Relaxed crystal structures

NaSrP3O9 (P-1), relaxed in r2SCAN+rVV10:
{"group": "P-1", "cell": {"a": 6.809, "b": 7.105, "c": 7.651, "alpha": 83.96, "beta": 80.26, "gamma": 82.96}, "sites": [["Na", "2i", 0.0386, 0.1263, 0.1511], ["Sr", "2i", 0.489, 0.7698, 0.8578], ["P", "2i", 0.1027, 0.6175, 0.2253], ["P", "2i", 0.2952, 0.836, 0.448], ["P", "2i", 0.335, 0.289, 0.7678], ["O", "2i", 0.1323, 0.3547, 0.6947], ["O", "2i", 0.1465, 0.766, 0.0743], ["O", "2i", 0.1607, 0.4131, 0.1991], ["O", "2i", 0.19, 0.6651, 0.3957], ["O", "2i", 0.2411, 0.8464, 0.6432], ["O", "2i", 0.2688, 0.0088, 0.3235], ["O", "2i", 0.3194, 0.1146, 0.897], ["O", "2i", 0.418, 0.4446, 0.8388], ["O", "2i", 0.4693, 0.2436, 0.5807]]}

NaCaP3O9 (P-1), relaxed in r2SCAN+rVV10:
{"group": "P-1", "cell": {"a": 6.714, "b": 6.897, "c": 7.568, "alpha": 83.55, "beta": 81.1, "gamma": 82.91}, "sites": [["Na", "2i", 0.0374, 0.1224, 0.1563], ["Ca", "2i", 0.4869, 0.7749, 0.864], ["P", "2i", 0.1152, 0.6132, 0.221], ["P", "2i", 0.3084, 0.8351, 0.4507], ["P", "2i", 0.3339, 0.2982, 0.7738], ["O", "2i", 0.1233, 0.3662, 0.7083], ["O", "2i", 0.1595, 0.7686, 0.0699], ["O", "2i", 0.1797, 0.4036, 0.1958], ["O", "2i", 0.1906, 0.6661, 0.3989], ["O", "2i", 0.2581, 0.8446, 0.648], ["O", "2i", 0.2841, 0.0154, 0.3253], ["O", "2i", 0.3276, 0.1159, 0.9034], ["O", "2i", 0.4222, 0.4572, 0.8429], ["O", "2i", 0.4578, 0.256, 0.5814]]}

NaCaAs3O9 (P-1), relaxed in r2SCAN+rVV10:
{"group": "P-1", "cell": {"a": 7.011, "b": 7.095, "c": 7.88, "alpha": 84.32, "beta": 80.83, "gamma": 82.53}, "sites": [["Na", "2i", 0.0476, 0.1165, 0.1486], ["Ca", "2i", 0.4813, 0.7832, 0.8632], ["As", "2i", 0.1276, 0.6051, 0.2077], ["As", "2i", 0.3011, 0.8407, 0.4588], ["As", "2i", 0.3411, 0.3018, 0.7768], ["O", "2i", 0.1224, 0.3984, 0.7184], ["O", "2i", 0.1619, 0.7831, 0.0587], ["O", "2i", 0.1967, 0.3838, 0.1652], ["O", "2i", 0.1813, 0.6557, 0.4076], ["O", "2i", 0.246, 0.8553, 0.6676], ["O", "2i", 0.2804, 0.0274, 0.3203], ["O", "2i", 0.3356, 0.1094, 0.9143], ["O", "2i", 0.4631, 0.4585, 0.8394], ["O", "2i", 0.4514, 0.2528, 0.5671]]}

KBaP3O9 (P-1), relaxed in r2SCAN+rVV10:
{"group": "P-1", "cell": {"a": 6.937, "b": 7.414, "c": 8.25, "alpha": 83.82, "beta": 82.44, "gamma": 85.58}, "sites": [["K", "2i", 0.005, 0.0996, 0.1753], ["Ba", "2i", 0.4993, 0.7637, 0.8606], ["P", "2i", 0.1149, 0.6119, 0.2262], ["P", "2i", 0.3333, 0.809, 0.4322], ["P", "2i", 0.308, 0.287, 0.7712], ["O", "2i", 0.1086, 0.3428, 0.6975], ["O", "2i", 0.1665, 0.7499, 0.0844], ["O", "2i", 0.1471, 0.4152, 0.2053], ["O", "2i", 0.222, 0.6461, 0.3803], ["O", "2i", 0.2886, 0.8102, 0.6128], ["O", "2i", 0.2997, -0.0214, 0.3232], ["O", "2i", 0.2947, 0.1104, 0.8796], ["O", "2i", 0.3808, 0.4362, 0.8501], ["O", "2i", 0.4401, 0.2621, 0.5999]]}

LiCaP3O9 (P-1), relaxed in r2SCAN+rVV10:
{"group": "P-1", "cell": {"a": 6.66, "b": 6.885, "c": 7.266, "alpha": 83.88, "beta": 80.5, "gamma": 81.81}, "sites": [["Li", "2i", 0.0402, 0.159, 0.1642], ["Ca", "2i", 0.4832, 0.7773, 0.8563], ["P", "2i", 0.0989, 0.6146, 0.2146], ["P", "2i", 0.278, 0.8472, 0.4528], ["P", "2i", 0.3502, 0.293, 0.7671], ["O", "2i", 0.1394, 0.3628, 0.698], ["O", "2i", 0.1372, 0.765, 0.0531], ["O", "2i", 0.1651, 0.4025, 0.1895], ["O", "2i", 0.1811, 0.6684, 0.3955], ["O", "2i", 0.2178, 0.8605, 0.658], ["O", "2i", 0.2517, 0.0235, 0.3179], ["O", "2i", 0.3427, 0.1163, 0.9067], ["O", "2i", 0.4394, 0.4557, 0.831], ["O", "2i", 0.4797, 0.2352, 0.5692]]}

KSrP3O9 (P-1), relaxed in r2SCAN+rVV10:
{"group": "P-1", "cell": {"a": 6.857, "b": 7.188, "c": 8.072, "alpha": 82.66, "beta": 83.2, "gamma": 85.3}, "sites": [["K", "2i", 0.0032, 0.0943, 0.1822], ["Sr", "2i", 0.4953, 0.7689, 0.8676], ["P", "2i", 0.1277, 0.6041, 0.2244], ["P", "2i", 0.3453, 0.8088, 0.4353], ["P", "2i", 0.3085, 0.2977, 0.7788], ["O", "2i", 0.1028, 0.361, 0.7106], ["O", "2i", 0.1794, 0.7482, 0.0788], ["O", "2i", 0.1726, 0.4013, 0.2089], ["O", "2i", 0.2184, 0.6489, 0.3879], ["O", "2i", 0.3063, 0.8097, 0.6198], ["O", "2i", 0.3156, -0.0139, 0.3218], ["O", "2i", 0.3002, 0.1124, 0.8896], ["O", "2i", 0.3913, 0.4462, 0.8577], ["O", "2i", 0.4308, 0.2756, 0.6003]]}

LiSrP3O9 (P-1), relaxed in r2SCAN+rVV10:
{"group": "P-1", "cell": {"a": 6.769, "b": 7.145, "c": 7.273, "alpha": 83.86, "beta": 79.69, "gamma": 81.46}, "sites": [["Li", "2i", 0.0417, 0.1689, 0.1629], ["Sr", "2i", 0.4824, 0.7729, 0.8482], ["P", "2i", 0.0877, 0.6138, 0.2204], ["P", "2i", 0.2675, 0.8478, 0.4466], ["P", "2i", 0.3498, 0.2863, 0.7631], ["O", "2i", 0.1474, 0.3565, 0.6842], ["O", "2i", 0.1239, 0.7512, 0.0523], ["O", "2i", 0.1506, 0.4072, 0.2036], ["O", "2i", 0.1797, 0.6708, 0.3918], ["O", "2i", 0.2011, 0.8652, 0.6507], ["O", "2i", 0.2444, 0.0141, 0.3075], ["O", "2i", 0.3311, 0.1174, 0.9028], ["O", "2i", 0.4345, 0.442, 0.831], ["O", "2i", 0.4907, 0.2278, 0.5686]]}

NaBaP3O9 (P-1), relaxed in r2SCAN+rVV10:
{"group": "P-1", "cell": {"a": 6.929, "b": 7.386, "c": 7.715, "alpha": 84.87, "beta": 79.17, "gamma": 82.7}, "sites": [["Na", "2i", 0.0414, 0.1345, 0.1453], ["Ba", "2i", 0.4924, 0.7637, 0.8448], ["P", "2i", 0.0891, 0.6237, 0.229], ["P", "2i", 0.281, 0.8385, 0.443], ["P", "2i", 0.3355, 0.2791, 0.7625], ["O", "2i", 0.1415, 0.337, 0.6808], ["O", "2i", 0.1335, 0.7609, 0.0766], ["O", "2i", 0.1376, 0.4251, 0.2044], ["O", "2i", 0.1895, 0.6671, 0.3903], ["O", "2i", 0.2208, 0.8534, 0.6363], ["O", "2i", 0.2537, 0.0001, 0.3175], ["O", "2i", 0.3139, 0.1151, 0.8914], ["O", "2i", 0.4071, 0.434, 0.8342], ["O", "2i", 0.4827, 0.2301, 0.5809]]}

NaSrAs3O9 (P-1), relaxed in r2SCAN+rVV10:
{"group": "P-1", "cell": {"a": 7.138, "b": 7.291, "c": 7.926, "alpha": 84.84, "beta": 79.9, "gamma": 82.92}, "sites": [["Na", "2i", 0.0494, 0.1189, 0.1433], ["Sr", "2i", 0.4837, 0.7745, 0.8573], ["As", "2i", 0.1091, 0.6108, 0.213], ["As", "2i", 0.2853, 0.8443, 0.4565], ["As", "2i", 0.3452, 0.2902, 0.7718], ["O", "2i", 0.1369, 0.3836, 0.7021], ["O", "2i", 0.1465, 0.7811, 0.0636], ["O", "2i", 0.1772, 0.3952, 0.171], ["O", "2i", 0.1768, 0.6573, 0.4064], ["O", "2i", 0.2289, 0.8596, 0.6643], ["O", "2i", 0.2656, 0.0237, 0.3184], ["O", "2i", 0.3251, 0.1072, 0.9107], ["O", "2i", 0.4619, 0.4417, 0.8407], ["O", "2i", 0.4678, 0.2379, 0.5663]]}
